Relaxed surfaces of CuGe2As3 (Cc)

Miller indices refer to the conventional cell with roughly a = 6.9 Å, b = 12.1 Å, c = 7.0 Å, beta = 109.4°. A slab's termination, or an adsorbate's site, needn't be the most stable one. Unless it was free, the lattice is the bulk crystal's, which may come from another functional.

A (001) slab (12 As, 4 Cu and 8 Ge atoms), relaxed in RPBE with the first 15 atoms held:
24
Lattice="7.0063 0 0 3.5031 6.0908 0 0 0 25.0224" pbc="T T F"
Ge 6.901 5.176 5.494
Ge 3.355 3.206 6.106
Cu 6.892 1.085 6.432
As 2.24 1.039 6.705
As 5.786 3.17 6.684
As 9.122 5.208 6.715
Cu 9.353 5.077 9.137
Ge 2.469 0.999 9.215
Ge 5.841 3.028 9.207
As 8.267 3.097 9.974
As 4.615 5.091 9.993
As 4.792 0.943 10.068
Cu 4.693 1.014 12.455
Ge 8.187 3.063 12.525
Ge 4.814 5.092 12.533
As 6.974 1.003 13.28
As 3.598 2.995 13.257
As 7.14 5.157 13.46
Ge 7.148 1.058 15.817
Ge 3.55 3.148 15.803
Cu 7.128 5.196 15.866
As 5.964 3.173 16.508
As 2.476 1.09 16.726
As 9.418 5.178 16.734

A (001) slab (12 As, 4 Cu and 8 Ge atoms), relaxed in RPBE with the first 15 atoms held:
24
Lattice="7.0063 0 0 3.5031 6.0908 0 0 0 25.0224" pbc="T T F"
As 2.486 1.081 5.792
As 9.402 5.185 5.778
As 5.97 3.185 6.011
Ge 7.151 1.062 6.682
Ge 3.548 3.155 6.693
Cu 7.128 5.198 6.71
As 7.138 5.148 9.137
As 6.961 1 9.212
As 3.606 2.994 9.231
Ge 8.187 3.063 9.998
Ge 4.814 5.092 9.99
Cu 4.693 1.014 10.068
As 4.792 0.943 12.455
As 8.267 3.097 12.549
As 4.615 5.091 12.53
Ge 2.453 1.002 13.315
Ge 5.852 3.052 13.319
Cu 9.351 5.073 13.417
As 2.228 1.063 15.827
As 5.783 3.2 15.842
As 9.107 5.247 15.83
Cu 6.884 1.116 16.111
Ge 3.345 3.237 16.378
Ge 6.883 5.202 17.047

A (001) slab with H added as an adsorbate (12 As, 4 Cu, 8 Ge and 1 H atoms), relaxed in RPBE with the first 15 atoms held:
25
Lattice="7.0063 0 0 3.5031 6.0908 0 0 0 25.0224" pbc="T T F"
Ge 6.901 5.176 5.494
Ge 3.355 3.206 6.106
Cu 6.892 1.085 6.432
As 2.24 1.039 6.705
As 5.786 3.17 6.684
As 9.122 5.208 6.715
Cu 9.353 5.077 9.137
Ge 2.469 0.999 9.215
Ge 5.841 3.028 9.207
As 8.267 3.097 9.974
As 4.615 5.091 9.993
As 4.792 0.943 10.068
Cu 4.693 1.014 12.455
Ge 8.187 3.063 12.525
Ge 4.814 5.092 12.533
As 6.967 0.988 13.278
As 3.591 2.982 13.253
As 7.144 5.163 13.444
Ge 7.109 0.854 15.813
Ge 3.409 3.007 15.795
Cu 7.085 5.105 15.878
As 5.888 3.017 16.418
As 2.402 0.95 16.744
As 9.35 5.03 16.761
H 5.692 2.697 17.907

A (001) slab with H added as an adsorbate (12 As, 4 Cu, 8 Ge and 1 H atoms), relaxed in RPBE with the first 15 atoms held:
25
Lattice="7.0063 0 0 3.5031 6.0908 0 0 0 25.0224" pbc="T T F"
As 2.486 1.081 5.792
As 9.402 5.185 5.778
As 5.97 3.185 6.011
Ge 7.151 1.062 6.682
Ge 3.548 3.155 6.693
Cu 7.128 5.198 6.71
As 7.138 5.148 9.137
As 6.961 1 9.212
As 3.606 2.994 9.231
Ge 8.187 3.063 9.998
Ge 4.814 5.092 9.99
Cu 4.693 1.014 10.068
As 4.792 0.943 12.455
As 8.267 3.097 12.549
As 4.615 5.091 12.53
Ge 2.462 1 13.325
Ge 5.844 3.038 13.319
Cu 9.352 5.072 13.398
As 2.312 1.051 15.832
As 5.773 2.994 15.827
As 9.386 4.986 15.792
Cu 6.967 0.965 16.141
Ge 7.03 5.056 16.507
Ge 3.476 3.048 16.983
H 6.895 5.05 18.066

A (001) slab with CH3 added as an adsorbate (12 As, 1 C, 4 Cu, 8 Ge and 3 H atoms), relaxed in RPBE with the first 15 atoms held:
28
Lattice="7.0063 0 0 3.5031 6.0908 0 0 0 25.0224" pbc="T T F"
Ge 6.901 5.176 5.494
Ge 3.355 3.206 6.106
Cu 6.892 1.085 6.432
As 2.24 1.039 6.705
As 5.786 3.17 6.684
As 9.122 5.208 6.715
Cu 9.353 5.077 9.137
Ge 2.469 0.999 9.215
Ge 5.841 3.028 9.207
As 8.267 3.097 9.974
As 4.615 5.091 9.993
As 4.792 0.943 10.068
Cu 4.693 1.014 12.455
Ge 8.187 3.063 12.525
Ge 4.814 5.092 12.533
As 6.965 0.99 13.278
As 3.594 2.981 13.254
As 7.144 5.161 13.441
Ge 7.101 0.868 15.811
Ge 3.426 3.007 15.795
Cu 7.077 5.086 15.868
As 5.892 3.022 16.482
As 2.402 0.941 16.724
As 9.346 5.027 16.743
C 5.72 2.744 18.461
H 5.18 1.819 18.683
H 6.732 2.704 18.88
H 5.181 3.606 18.872

A (001) slab with CH3 added as an adsorbate (12 As, 1 C, 4 Cu, 8 Ge and 3 H atoms), relaxed in RPBE with the first 15 atoms held:
28
Lattice="7.0063 0 0 3.5031 6.0908 0 0 0 25.0224" pbc="T T F"
As 2.486 1.081 5.792
As 9.402 5.185 5.778
As 5.97 3.185 6.011
Ge 7.151 1.062 6.682
Ge 3.548 3.155 6.693
Cu 7.128 5.198 6.71
As 7.138 5.148 9.137
As 6.961 1 9.212
As 3.606 2.994 9.231
Ge 8.187 3.063 9.998
Ge 4.814 5.092 9.99
Cu 4.693 1.014 10.068
As 4.792 0.943 12.455
As 8.267 3.097 12.549
As 4.615 5.091 12.53
Ge 2.462 0.997 13.323
Ge 5.845 3.039 13.318
Cu 9.352 5.073 13.397
As 2.313 1.04 15.831
As 5.777 3 15.827
As 9.373 4.99 15.792
Cu 6.967 0.965 16.136
Ge 7.03 5.055 16.566
Ge 3.472 3.045 16.951
C 6.881 5.058 18.567
H 5.824 5.114 18.852
H 7.324 4.139 18.968
H 7.419 5.929 18.96
